Relaxed structures from a DFT study of a vacancy of O next to a vacancy of O in Al2O3 (R-3c)

They can include metastable forms, forms that only their symmetry keeps from distorting, and reference structures, such as a clean host or a free molecule. Many lattices were held, and may come from another functional. Learned potentials proposed many of the starting structures, and made any amorphous part.

A supercell with the defect (76 Al and 112 O atoms, charge -1, net moment 1 μB), relaxed in HSE06:
188
Lattice="4.7596 10.9917 -4.3321 7.1393 -9.6178 -4.3321 -11.8989 -1.374 -4.3321" pbc="T T T"
Al 0.006 -0.003 -11.08
Al 0.005 -2.756 -10.599
Al -2.371 1.367 -10.597
Al 2.381 1.375 -10.595
O -0.916 -4.134 -9.767
O -0.718 -1.268 -9.798
O 1.46 0.003 -9.757
O -0.697 1.301 -9.82
O -3.102 2.857 -9.754
O 1.663 2.872 -9.758
O -0.919 4.127 -9.754
O -3.108 -5.384 -9.75
O -3.104 -2.855 -9.747
O 1.653 -2.865 -9.749
O 4.024 -1.264 -9.744
O -3.289 -0.003 -9.738
O 6.205 0.001 -9.729
O 4.027 1.265 -9.745
O -3.109 5.379 -9.749
Al -4.755 -5.494 -8.905
Al 0.007 -5.497 -8.912
Al 2.367 -1.368 -8.905
Al 7.138 -1.375 -8.898
Al -4.751 2.739 -8.899
Al 0.015 2.752 -8.92
Al 4.755 2.753 -8.903
Al -2.383 6.86 -8.902
Al -2.339 -1.366 -8.838
Al -4.758 -8.243 -8.43
Al -2.374 -4.101 -8.427
Al 2.372 -4.121 -8.417
Al -4.756 -0.004 -8.419
Al -0.041 0.008 -8.431
Al 4.758 0 -8.42
Al 9.52 -0.002 -8.42
Al -2.373 4.108 -8.423
Al 2.383 4.132 -8.427
Al -4.755 8.238 -8.426
O -3.826 -9.619 -7.599
O -1.645 -8.354 -7.585
O -6.414 -8.349 -7.598
O -4.029 -6.757 -7.585
O 0.727 -6.753 -7.58
O -6.216 -5.495 -7.584
O -1.459 -5.49 -7.587
O 3.296 -5.484 -7.562
O -4.03 -4.232 -7.577
O 0.718 -4.222 -7.579
O 5.488 -4.234 -7.579
O -6.413 -2.639 -7.58
O -1.641 -2.623 -7.63
O 3.107 -2.634 -7.579
O 7.867 -2.639 -7.578
O -3.86 -1.365 -7.572
O 0.923 -1.368 -7.582
O 5.682 -1.375 -7.577
O 10.446 -1.382 -7.594
O -6.414 -0.114 -7.582
O 3.11 -0.11 -7.58
O 7.868 -0.112 -7.577
O -4.002 1.471 -7.598
O 0.758 1.508 -7.6
O 5.487 1.487 -7.576
O 10.25 1.488 -7.593
O -6.203 2.738 -7.587
O -1.435 2.732 -7.607
O 8.062 2.747 -7.576
O 3.308 2.756 -7.582
O -4.017 3.998 -7.58
O 0.733 4.019 -7.586
O 5.489 4.015 -7.576
O -6.404 5.601 -7.586
O -1.652 5.599 -7.579
O 3.109 5.613 -7.58
O -3.84 6.858 -7.581
O 0.919 6.865 -7.575
O -6.403 8.127 -7.598
O -1.664 8.12 -7.571
O -4.027 9.727 -7.584
Al -2.198 1.127 -7.002
Al -7.137 -6.872 -6.742
Al -2.373 -6.864 -6.745
Al 2.374 -6.862 -6.73
Al -4.753 -2.743 -6.732
Al -0.065 -2.704 -6.747
Al 4.758 -2.747 -6.738
Al 9.521 -2.746 -6.737
Al -7.129 1.377 -6.736
Al 2.383 1.377 -6.742
Al 7.141 1.373 -6.733
Al -4.757 5.474 -6.731
Al -0.001 5.492 -6.737
Al 4.759 5.5 -6.737
Al -2.381 9.616 -6.734
Al -4.758 -5.492 -6.26
Al -0.003 -5.474 -6.265
Al 4.757 -5.498 -6.26
Al -7.142 -1.377 -6.255
Al 2.369 -1.377 -6.261
Al -9.518 2.747 -6.259
Al -4.695 2.704 -6.25
Al -0.006 2.743 -6.264
Al 4.763 2.749 -6.257
Al -2.387 6.864 -6.252
Al 2.377 6.871 -6.255
Al 7.14 6.866 -6.26
Al 2.374 -9.614 -6.248
Al 7.149 -1.372 -6.249
Al -2.563 -1.125 -5.993
O 4.029 -9.732 -5.403
O 1.644 -8.127 -5.399
O 6.411 -8.131 -5.42
O -0.919 -6.858 -5.416
O 3.833 -6.862 -5.403
O -3.107 -5.599 -5.417
O 1.644 -5.601 -5.411
O 6.412 -5.605 -5.418
O -5.493 -4.02 -5.41
O -0.743 -3.998 -5.417
O 4.029 -4.007 -5.412
O -8.067 -2.756 -5.415
O -3.325 -2.731 -5.389
O 1.443 -2.738 -5.41
O 6.217 -2.746 -5.413
O -10.246 -1.488 -5.421
O -5.518 -1.508 -5.396
O -0.758 -1.471 -5.399
O 4.028 -1.485 -5.415
O -7.87 0.11 -5.417
O 1.655 0.114 -5.415
O 6.408 0.112 -5.416
O -10.442 1.375 -5.42
O -5.683 1.368 -5.415
O -0.899 1.366 -5.423
O 3.839 1.376 -5.415
O -7.867 2.634 -5.418
O -3.118 2.622 -5.367
O 1.654 2.639 -5.417
O 6.413 2.633 -5.418
O -5.478 4.222 -5.418
O -0.73 4.232 -5.419
O 4.033 4.233 -5.414
O -3.301 5.49 -5.41
O 1.457 5.495 -5.413
O 6.221 5.492 -5.414
O -0.731 6.757 -5.412
O 4.034 6.754 -5.418
O 1.654 8.349 -5.399
O 6.41 8.351 -5.421
O 3.837 9.618 -5.42
Al 4.759 -8.242 -4.577
Al -2.387 -4.108 -4.573
Al 2.372 -4.113 -4.576
Al -9.518 0 -4.577
Al -4.719 -0.009 -4.565
Al -0.003 0.005 -4.577
Al 4.76 -0.001 -4.571
Al -2.386 4.101 -4.57
Al 2.38 4.122 -4.572
Al 4.76 8.242 -4.578
Al -2.42 1.366 -4.158
Al 2.379 -6.868 -4.087
Al -4.775 -2.752 -4.076
Al -0.009 -2.739 -4.098
Al 4.759 -2.748 -4.092
Al -7.127 1.368 -4.092
Al 2.379 1.375 -4.094
Al -0.004 5.493 -4.091
Al 4.768 5.487 -4.089
O 0.918 -4.118 -3.25
O 3.107 -2.859 -3.25
O -1.47 0.003 -3.259
O 0.922 4.12 -3.252
O 3.11 5.38 -3.253
O 3.106 -5.38 -3.247
O -1.658 -2.857 -3.243
O -4.063 -1.302 -3.177
O 0.726 -1.259 -3.247
O -6.22 -0.003 -3.24
O 3.301 -0.002 -3.249
O -4.041 1.268 -3.199
O 0.731 1.261 -3.248
O -1.656 2.855 -3.25
O 3.112 2.859 -3.249
Al -2.389 -1.367 -2.4
Al 2.376 -1.375 -2.407
Al -0.01 2.746 -2.416
Al -0.002 0.001 -1.932
